Relaxed structures from a DFT study of an ordered monolayer of the silanetriol C8H20O3Si (O-H* + R-Si(OH)3 → O-Si(OH)2R* + H2O, R = octyl) on 4H-SiC(0001), with one OH on each top Si atom

They can include metastable forms, forms that only their symmetry keeps from distorting, and reference structures, such as a clean host or a free molecule. Many lattices were held, and may come from another functional. Learned potentials proposed many of the starting structures, and made any amorphous part.

A slab (44 C, 50 H, 11 O and 30 Si atoms), relaxed in rev-vdW-DF2 with the first 21 atoms held:
135
Lattice="-7.9889 -7.6873 0 2.663 -4.6124 0 0 0 42" pbc="T T F"
H -5.326 -9.224 1
H -2.663 -7.687 1
H -5.326 -6.15 1
H 0 -6.149 1
H -2.663 -4.612 1
H 0 -3.075 1
H 0 0 1
C -5.326 -9.225 2.098
C -2.663 -7.687 2.098
C -5.326 -6.15 2.098
C 0 -6.15 2.098
C -2.663 -4.612 2.098
C 0 -3.075 2.098
C 0 0 2.098
Si -4.438 -10.762 2.729
Si -4.438 -7.687 2.729
Si -1.775 -6.15 2.729
Si -4.438 -4.612 2.729
Si 0.888 -4.612 2.729
Si -1.775 -3.075 2.729
Si 0.888 -1.538 2.729
C -4.44 -10.763 4.623
C -4.438 -7.687 4.627
C -1.775 -6.15 4.628
C -4.437 -4.611 4.623
C 0.886 -4.613 4.626
C -1.775 -3.074 4.625
C 0.888 -1.537 4.626
Si -5.325 -9.227 5.26
Si -2.662 -7.689 5.262
Si 0.001 -6.15 5.264
Si -5.328 -6.146 5.254
Si -2.661 -4.611 5.259
Si 2.66 -4.614 5.262
Si 0 -3.075 5.26
C -5.328 -6.143 7.139
C -2.658 -4.61 7.149
C -5.325 -9.227 7.152
C -2.661 -7.689 7.158
C 0.002 -6.15 7.159
C 2.66 -4.614 7.155
C -0.001 -3.076 7.15
Si -3.553 -9.226 7.799
Si -6.209 -7.681 7.775
Si -0.882 -7.689 7.797
Si -3.556 -6.145 7.775
Si -0.883 -4.61 7.798
Si 1.768 -3.075 7.796
Si -0.886 -1.545 7.802
C -3.554 -9.224 9.723
C -6.205 -7.671 9.653
C -0.881 -7.689 9.709
C -3.561 -6.139 9.659
C -0.881 -4.608 9.698
C 1.765 -3.07 9.699
C -0.882 -1.545 9.708
Si -5.344 -9.206 10.297
Si -7.973 -7.678 10.272
Si -2.672 -7.668 10.273
Si -5.323 -6.152 10.329
Si 0.014 -6.142 10.326
Si -2.655 -4.622 10.295
Si 0 -3.077 10.368
O -7.725 -7.694 11.892
O -2.705 -7.514 11.942
O -5.445 -9.1 11.96
O -5.27 -6.144 11.97
O 0.062 -6.108 11.993
O -2.506 -4.815 11.953
O -0.002 -3.119 12.016
H -6.264 -8.596 12.244
H -2.703 -6.542 12.165
H -0.703 -5.614 12.363
H -3.207 -4.566 12.639
H 2.226 -4.449 12.583
H -4.703 -9.648 13.229
H -2.12 -8.326 13.158
Si -5.328 -5.816 13.591
O -4.395 -4.434 13.745
Si 0.189 -3.075 13.659
O -4.238 -10.13 13.99
O 1.586 -3.939 13.997
H -5.584 -11.064 14.185
H -2.174 -3.56 14.151
O 0.549 -1.57 14.211
H -0.172 -0.902 14.276
H -3.587 -7.286 14.435
H -1.148 -4.912 14.649
C -1.22 -3.805 14.639
H -5.168 -7.968 14.804
C -4.601 -7.024 14.783
H -1.407 -2.159 16.034
H -4.329 -5.317 16.133
C -1.249 -3.254 16.085
C -4.498 -6.408 16.199
H 0.907 -3.416 16.269
H -2.423 -6.943 16.412
H -2.134 -3.66 16.608
H -5.458 -6.537 16.733
C 0.016 -3.526 16.91
C -3.349 -7.005 17.018
H -3.523 -8.084 17.196
H 0.022 -4.578 17.257
H 0.051 -1.536 17.731
H -5.647 -10.272 17.965
H -3.099 -5.179 18.133
C 0.189 -2.574 18.095
H -0.987 -6.596 18.296
C -3.118 -6.268 18.339
C -6.422 -10.368 18.752
H -0.603 -2.744 18.848
C -1.81 -6.649 19.036
H -3.975 -6.432 19.02
H 1.699 -3.69 19.189
H -6.33 -8.302 19.381
H -1.848 -7.704 19.373
H -4.022 -9.243 19.624
C -6.172 -9.306 19.823
H -1.522 -4.683 19.876
H 0.667 -5.93 19.997
C -1.469 -5.736 20.216
C -4.769 -9.371 20.43
H -6.927 -9.405 20.629
H -4.598 -10.381 20.849
C -0.083 -5.993 20.808
H -2.238 -5.84 21.006
H -4.719 -7.302 21.125
H -0.031 -7.03 21.191
C -4.542 -8.318 21.516
H 0.265 -3.97 21.541
H -3.513 -8.35 21.907
C 0.287 -5.008 21.916
H 1.298 -5.199 22.311
H -5.23 -8.471 22.363
H -0.422 -5.07 22.758
